Relaxed structures from a DFT study of H2 adsorbed on Al/Ni-terminated NiAl(110) precovered with 7.5 Cl per nm²

They can include metastable forms and reference structures, such as a clean host or a free molecule. Learned potentials proposed many of the starting structures, and made any amorphous part.

A slab (Al32Cl7H2Ni32), relaxed in rev-vdW-DF2 with the first 32 atoms held:
73
Lattice="9.9787 0 0 -3.3262 9.408 0 0 0 22.5" pbc="T T F"
Ni 0 0 6
Al 2.495 0 6
Ni 4.989 0 6
Al 7.484 0 6
Al -0.832 2.352 6
Ni 1.663 2.352 6
Al 4.158 2.352 6
Ni 6.652 2.352 6
Ni -1.663 4.704 6
Al 0.832 4.704 6
Ni 3.326 4.704 6
Al 5.821 4.704 6
Al -2.495 7.056 6
Ni 0 7.056 6
Al 2.495 7.056 6
Ni 4.989 7.056 6
Al 0.832 1.176 8.037
Ni 3.326 1.176 8.037
Al 5.821 1.176 8.037
Ni 8.316 1.176 8.037
Ni 0 3.528 8.037
Al 2.495 3.528 8.037
Ni 4.989 3.528 8.037
Al 7.484 3.528 8.037
Al -0.832 5.88 8.037
Ni 1.663 5.88 8.037
Al 4.158 5.88 8.037
Ni 6.653 5.88 8.037
Ni -1.663 8.232 8.037
Al 0.832 8.232 8.037
Ni 3.326 8.232 8.037
Al 5.821 8.232 8.037
Al 2.506 0.003 10.03
Al -0.825 2.347 10.011
Al 4.16 2.342 10.029
Al 0.839 4.701 10.011
Al 5.826 4.699 10.009
Al -2.488 7.054 10.008
Al 2.495 7.067 10.007
Al 4.148 9.406 10.008
Ni 1.679 2.343 10.117
Ni 6.666 2.344 10.13
Ni 3.345 4.705 10.112
Ni 8.311 4.708 10.129
Ni 0.012 7.048 10.13
Ni 4.981 7.063 10.111
Ni -3.319 9.391 10.113
Ni 4.96 0.021 10.162
Ni 8.278 1.183 11.9
Ni 0.056 3.49 11.909
Ni 4.956 3.55 11.908
Ni 1.647 5.918 11.899
Ni 6.698 5.851 11.894
Ni 3.358 8.21 11.916
Ni -1.694 8.257 11.909
Al 0.807 1.168 12.136
Ni 3.289 1.208 12.065
Al 2.494 3.559 12.135
Al 5.84 1.179 12.192
Al 7.49 3.524 12.196
Al -0.824 5.878 12.197
Al 4.164 5.887 12.169
Al 0.836 8.215 12.196
Al 5.817 8.227 12.169
H 3.671 0.951 13.601
H 2.938 1.441 13.622
Cl 9.367 0.682 14.009
Cl 5.882 2.93 14.013
Cl -0.864 4.158 13.982
Cl 2.495 5.066 14.008
Cl 5.751 6.529 13.985
Cl -0.784 7.615 14.013
Cl 2.53 8.816 14.031

A slab (Al32Cl7H2Ni32), relaxed in rev-vdW-DF2 with the first 32 atoms held:
73
Lattice="9.9787 0 0 -3.3262 9.408 0 0 0 22.5" pbc="T T F"
Ni 0 0 6
Al 2.495 0 6
Ni 4.989 0 6
Al 7.484 0 6
Al -0.832 2.352 6
Ni 1.663 2.352 6
Al 4.158 2.352 6
Ni 6.652 2.352 6
Ni -1.663 4.704 6
Al 0.832 4.704 6
Ni 3.326 4.704 6
Al 5.821 4.704 6
Al -2.495 7.056 6
Ni 0 7.056 6
Al 2.495 7.056 6
Ni 4.989 7.056 6
Al 0.832 1.176 8.037
Ni 3.326 1.176 8.037
Al 5.821 1.176 8.037
Ni 8.316 1.176 8.037
Ni 0 3.528 8.037
Al 2.495 3.528 8.037
Ni 4.989 3.528 8.037
Al 7.484 3.528 8.037
Al -0.832 5.88 8.037
Ni 1.663 5.88 8.037
Al 4.158 5.88 8.037
Ni 6.653 5.88 8.037
Ni -1.663 8.232 8.037
Al 0.832 8.232 8.037
Ni 3.326 8.232 8.037
Al 5.821 8.232 8.037
Al 7.501 0 9.999
Al -0.803 2.347 10.021
Al 4.165 2.339 10.014
Al 0.845 4.679 10.021
Al 5.83 4.684 10.037
Al 2.5 7.041 9.999
Al -2.473 7.053 10.036
Al -0.817 9.405 10.015
Ni 4.99 0 10.101
Ni 1.68 2.34 10.116
Ni 6.681 2.351 10.117
Ni -1.656 4.699 10.108
Ni 3.364 4.712 10.123
Ni 0.01 7.029 10.117
Ni 4.996 7.051 10.148
Ni 6.658 9.369 10.123
Ni 8.303 1.202 11.902
Ni 4.928 3.482 11.944
Ni 6.729 5.825 11.915
Ni 1.634 5.883 11.901
Ni 3.386 8.191 11.854
Ni -1.64 8.303 11.944
Ni 3.333 1.173 11.996
Ni -0.056 3.566 11.977
Al 0.821 1.172 12.125
Al 5.848 1.159 12.12
Al 2.494 3.539 12.125
Al 0.857 8.213 12.12
Al 7.496 3.515 12.186
Al -0.816 5.872 12.19
Al 4.183 5.863 12.239
Al 5.845 8.213 12.239
H 3.082 0.821 13.567
H 3.581 1.521 13.569
Cl 2.37 8.907 13.926
Cl 8.926 0.345 14.003
Cl 0.976 2.837 13.952
Cl 6.121 3.064 14.045
Cl 2.648 5.58 14.002
Cl 5.878 6.427 13.982
Cl -0.849 7.324 14.045

A slab (Al32Cl7H2Ni32), relaxed in rev-vdW-DF2 with the first 32 atoms held:
73
Lattice="9.9787 0 0 -3.3262 9.408 0 0 0 22.5" pbc="T T F"
Ni 0 0 6
Al 2.495 0 6
Ni 4.989 0 6
Al 7.484 0 6
Al -0.832 2.352 6
Ni 1.663 2.352 6
Al 4.158 2.352 6
Ni 6.652 2.352 6
Ni -1.663 4.704 6
Al 0.832 4.704 6
Ni 3.326 4.704 6
Al 5.821 4.704 6
Al -2.495 7.056 6
Ni 0 7.056 6
Al 2.495 7.056 6
Ni 4.989 7.056 6
Al 0.832 1.176 8.037
Ni 3.326 1.176 8.037
Al 5.821 1.176 8.037
Ni 8.316 1.176 8.037
Ni 0 3.528 8.037
Al 2.495 3.528 8.037
Ni 4.989 3.528 8.037
Al 7.484 3.528 8.037
Al -0.832 5.88 8.037
Ni 1.663 5.88 8.037
Al 4.158 5.88 8.037
Ni 6.653 5.88 8.037
Ni -1.663 8.232 8.037
Al 0.832 8.232 8.037
Ni 3.326 8.232 8.037
Al 5.821 8.232 8.037
Al 7.484 0.002 10.019
Al -0.823 2.344 10.011
Al 4.173 2.361 10.026
Al 0.842 4.699 10.011
Al 5.827 4.697 9.999
Al -2.486 7.053 9.999
Al 2.493 7.055 10.019
Ni 4.963 7.074 10.041
Al -0.835 9.391 10.026
Ni 1.667 2.349 10.124
Ni 6.673 2.338 10.138
Ni -1.663 4.704 10.103
Ni 3.353 4.709 10.13
Ni 0.02 7.041 10.138
Ni 6.657 9.381 10.13
Ni 4.978 0.008 10.153
Ni 3.378 1.139 11.897
Ni 8.295 1.202 11.907
Ni 0.048 3.494 11.903
Ni 5.005 3.598 11.925
Ni 1.632 5.891 11.907
Ni 6.661 5.874 11.889
Ni -1.724 8.194 11.925
Ni 3.399 8.181 11.919
Al 0.838 1.156 12.178
Al 5.83 1.179 12.231
Al 2.515 3.529 12.178
Al 7.491 3.539 12.195
Al -0.839 5.87 12.194
Al 4.211 5.889 12.188
Al 0.832 8.223 12.231
Al 5.83 8.179 12.189
Cl 9.161 0.418 13.996
Cl 2.429 1.811 13.973
Cl 5.817 2.825 14.031
Cl -0.894 4.16 13.999
Cl 2.66 5.336 13.996
Cl -0.723 7.687 14.031
Cl 2.504 8.814 13.99
H 6.274 6.149 15.103
H 6.095 6.288 15.822

A slab (Al32Cl7H2Ni32), relaxed in rev-vdW-DF2 with the first 32 atoms held:
73
Lattice="9.9787 0 0 -3.3262 9.408 0 0 0 22.5" pbc="T T F"
Ni 0 0 6
Al 2.495 0 6
Ni 4.989 0 6
Al 7.484 0 6
Al -0.832 2.352 6
Ni 1.663 2.352 6
Al 4.158 2.352 6
Ni 6.652 2.352 6
Ni -1.663 4.704 6
Al 0.832 4.704 6
Ni 3.326 4.704 6
Al 5.821 4.704 6
Al -2.495 7.056 6
Ni 0 7.056 6
Al 2.495 7.056 6
Ni 4.989 7.056 6
Al 0.832 1.176 8.037
Ni 3.326 1.176 8.037
Al 5.821 1.176 8.037
Ni 8.316 1.176 8.037
Ni 0 3.528 8.037
Al 2.495 3.528 8.037
Ni 4.989 3.528 8.037
Al 7.484 3.528 8.037
Al -0.832 5.88 8.037
Ni 1.663 5.88 8.037
Al 4.158 5.88 8.037
Ni 6.653 5.88 8.037
Ni -1.663 8.232 8.037
Al 0.832 8.232 8.037
Ni 3.326 8.232 8.037
Al 5.821 8.232 8.037
Al 7.499 0.008 10.026
Al -0.825 2.344 9.999
Al 4.169 2.346 10.011
Al 0.841 4.701 9.999
Al 5.819 4.703 10.019
Ni 8.29 4.722 10.041
Al 2.492 7.039 10.026
Al -2.494 7.058 10.019
Al -0.823 9.399 10.011
Ni 1.664 2.352 10.103
Ni 6.68 2.357 10.13
Ni 3.346 4.689 10.138
Ni 0.005 7.029 10.13
Ni -3.305 9.394 10.138
Ni 1.667 9.405 10.124
Ni 4.978 7.064 10.153
Ni 3.375 1.141 11.903
Ni 8.332 1.245 11.925
Ni 0.01 3.521 11.889
Ni 4.959 3.538 11.907
Ni 1.604 5.841 11.925
Ni 6.726 5.828 11.919
Ni 3.379 8.195 11.897
Ni -1.683 8.258 11.907
Al 0.839 1.186 12.195
Al 5.842 1.176 12.178
Al 2.488 3.517 12.194
Al 7.538 3.536 12.188
Al -0.821 5.826 12.189
Al 4.159 5.87 12.231
Al 0.839 8.211 12.178
Al 5.831 8.234 12.231
Cl 9.145 0.471 14.031
Cl 2.436 1.807 13.999
Cl 5.987 2.983 13.996
Cl 2.605 5.335 14.031
Cl 5.832 6.461 13.989
Cl -0.817 7.471 13.996
Cl 2.429 8.867 13.973
H -0.304 3.776 15.079
H -0.503 3.89 15.797

A slab (Al32Cl7H2Ni32), relaxed in rev-vdW-DF2 with the first 32 atoms held:
73
Lattice="9.9787 0 0 -3.3262 9.408 0 0 0 22.5" pbc="T T F"
Ni 0 0 6
Al 2.495 0 6
Ni 4.989 0 6
Al 7.484 0 6
Al -0.832 2.352 6
Ni 1.663 2.352 6
Al 4.158 2.352 6
Ni 6.652 2.352 6
Ni -1.663 4.704 6
Al 0.832 4.704 6
Ni 3.326 4.704 6
Al 5.821 4.704 6
Al -2.495 7.056 6
Ni 0 7.056 6
Al 2.495 7.056 6
Ni 4.989 7.056 6
Al 0.832 1.176 8.037
Ni 3.326 1.176 8.037
Al 5.821 1.176 8.037
Ni 8.316 1.176 8.037
Ni 0 3.528 8.037
Al 2.495 3.528 8.037
Ni 4.989 3.528 8.037
Al 7.484 3.528 8.037
Al -0.832 5.88 8.037
Ni 1.663 5.88 8.037
Al 4.158 5.88 8.037
Ni 6.653 5.88 8.037
Ni -1.663 8.232 8.037
Al 0.832 8.232 8.037
Ni 3.326 8.232 8.037
Al 5.821 8.232 8.037
Al 4.166 2.349 10
Ni 1.635 2.372 10.041
Al 9.144 2.352 10.02
Al 0.831 4.707 10.02
Al 5.817 4.687 10.026
Al 2.503 7.048 10.011
Al -2.48 7.066 10.027
Al -0.826 9.401 10
Al 4.168 9.403 10.011
Ni 0.028 0.005 10.13
Ni 4.988 0.001 10.104
Ni 6.672 2.336 10.138
Ni 3.33 4.676 10.131
Ni 0.021 7.043 10.138
Ni 4.992 7.054 10.122
Ni 8.302 4.714 10.152
Ni 3.334 1.171 11.89
Ni 8.282 1.187 11.908
Ni 0.073 3.478 11.918
Ni 4.928 3.492 11.927
Ni 6.702 5.845 11.896
Ni 1.642 5.908 11.909
Ni 3.373 8.198 11.902
Ni -1.647 8.301 11.929
Al 0.883 1.185 12.191
Al 5.812 1.166 12.197
Al 2.502 3.474 12.19
Al 7.482 3.519 12.229
Al -0.824 5.884 12.229
Al 4.161 5.861 12.175
Al 0.838 8.243 12.195
Al 5.838 8.232 12.173
Cl 9.306 0.639 13.995
Cl 5.934 2.977 14.028
Cl -0.824 4.11 13.986
Cl 2.502 5.123 13.997
Cl 5.75 6.522 13.97
Cl -0.829 7.526 14.033
Cl 2.435 8.863 13.998
H 3.244 1.702 15.556
H 3.479 1.497 16.24

A slab (Al32Cl7H2Ni32), relaxed in rev-vdW-DF2 with the first 32 atoms held:
73
Lattice="9.9787 0 0 -3.3262 9.408 0 0 0 22.5" pbc="T T F"
Ni 0 0 6
Al 2.495 0 6
Ni 4.989 0 6
Al 7.484 0 6
Al -0.832 2.352 6
Ni 1.663 2.352 6
Al 4.158 2.352 6
Ni 6.652 2.352 6
Ni -1.663 4.704 6
Al 0.832 4.704 6
Ni 3.326 4.704 6
Al 5.821 4.704 6
Al -2.495 7.056 6
Ni 0 7.056 6
Al 2.495 7.056 6
Ni 4.989 7.056 6
Al 0.832 1.176 8.037
Ni 3.326 1.176 8.037
Al 5.821 1.176 8.037
Ni 8.316 1.176 8.037
Ni 0 3.528 8.037
Al 2.495 3.528 8.037
Ni 4.989 3.528 8.037
Al 7.484 3.528 8.037
Al -0.832 5.88 8.037
Ni 1.663 5.88 8.037
Al 4.158 5.88 8.037
Ni 6.653 5.88 8.037
Ni -1.663 8.232 8.037
Al 0.832 8.232 8.037
Ni 3.326 8.232 8.037
Al 5.821 8.232 8.037
Al 2.496 0.003 10.016
Al 4.168 2.344 10.007
Al -0.815 2.359 10.025
Al 0.84 4.697 9.999
Al 5.831 4.697 10.008
Ni -0.024 7.072 10.043
Al 2.504 7.05 10.001
Al 7.482 7.055 10.017
Al 4.157 9.39 10.025
Ni 1.684 2.339 10.134
Ni 6.659 2.348 10.12
Ni -1.64 4.703 10.121
Ni 3.327 4.703 10.103
Ni 5.009 7.04 10.134
Ni 1.673 9.386 10.121
Ni 9.969 0.008 10.15
Ni 8.37 1.139 11.896
Ni 3.311 1.204 11.903
Ni 5.043 3.489 11.9
Ni 0.018 3.598 11.923
Ni 1.662 5.876 11.902
Ni 6.62 5.886 11.903
Ni -1.594 8.184 11.916
Ni 3.268 8.192 11.924
Al 0.843 1.179 12.226
Al 5.832 1.156 12.174
Al 2.507 3.532 12.186
Al 7.507 3.525 12.174
Al -0.798 5.886 12.161
Al 4.157 5.866 12.184
Al 0.838 8.197 12.16
Al 5.822 8.22 12.225
Cl 4.178 0.397 13.994
Cl 7.422 1.811 13.974
Cl 0.835 2.83 14.026
Cl 4.109 4.155 13.99
Cl 7.664 5.339 13.995
Cl 4.259 7.683 14.025
Cl -2.487 8.815 13.988
H 1.391 5.997 14.275
H 1.729 6.101 14.95

A slab (Al32Cl7Ni32), relaxed in rev-vdW-DF2 with the first 32 atoms held:
71
Lattice="9.9787 0 0 -3.3262 9.408 0 0 0 22.5" pbc="T T F"
Ni 0 0 6
Al 2.495 0 6
Ni 4.989 0 6
Al 7.484 0 6
Al -0.832 2.352 6
Ni 1.663 2.352 6
Al 4.158 2.352 6
Ni 6.652 2.352 6
Ni -1.663 4.704 6
Al 0.832 4.704 6
Ni 3.326 4.704 6
Al 5.821 4.704 6
Al -2.495 7.056 6
Ni 0 7.056 6
Al 2.495 7.056 6
Ni 4.989 7.056 6
Al 0.832 1.176 8.037
Ni 3.326 1.176 8.037
Al 5.821 1.176 8.037
Ni 8.316 1.176 8.037
Ni 0 3.528 8.037
Al 2.495 3.528 8.037
Ni 4.989 3.528 8.037
Al 7.484 3.528 8.037
Al -0.832 5.88 8.037
Ni 1.663 5.88 8.037
Al 4.158 5.88 8.037
Ni 6.653 5.88 8.037
Ni -1.663 8.232 8.037
Al 0.832 8.232 8.037
Ni 3.326 8.232 8.037
Al 5.821 8.232 8.037
Al 4.166 2.349 9.999
Ni 1.636 2.371 10.04
Al 9.145 2.352 10.02
Al 0.831 4.706 10.019
Al 5.818 4.687 10.026
Al 2.503 7.047 10.011
Al -2.481 7.065 10.026
Al -0.826 9.401 9.999
Al 4.169 9.403 10.01
Ni 0.028 0.006 10.131
Ni 4.989 0.001 10.104
Ni 6.671 2.336 10.139
Ni 3.33 4.676 10.131
Ni 0.02 7.042 10.139
Ni 4.993 7.053 10.124
Ni 8.304 4.713 10.154
Ni 3.336 1.169 11.889
Ni 8.283 1.185 11.907
Ni 0.074 3.477 11.919
Ni 4.928 3.491 11.924
Ni 6.704 5.843 11.897
Ni 1.641 5.904 11.907
Ni 3.375 8.2 11.902
Ni -1.649 8.302 11.924
Al 0.886 1.185 12.192
Al 5.813 1.167 12.196
Al 2.505 3.473 12.192
Al 7.483 3.518 12.232
Al -0.823 5.883 12.233
Al 4.162 5.861 12.179
Al 0.838 8.242 12.196
Al 5.842 8.233 12.179
Cl 9.306 0.628 13.997
Cl 5.923 2.973 14.03
Cl -0.824 4.105 13.988
Cl 2.507 5.126 13.997
Cl 5.754 6.511 13.973
Cl -0.836 7.528 14.031
Cl 2.432 8.86 13.999
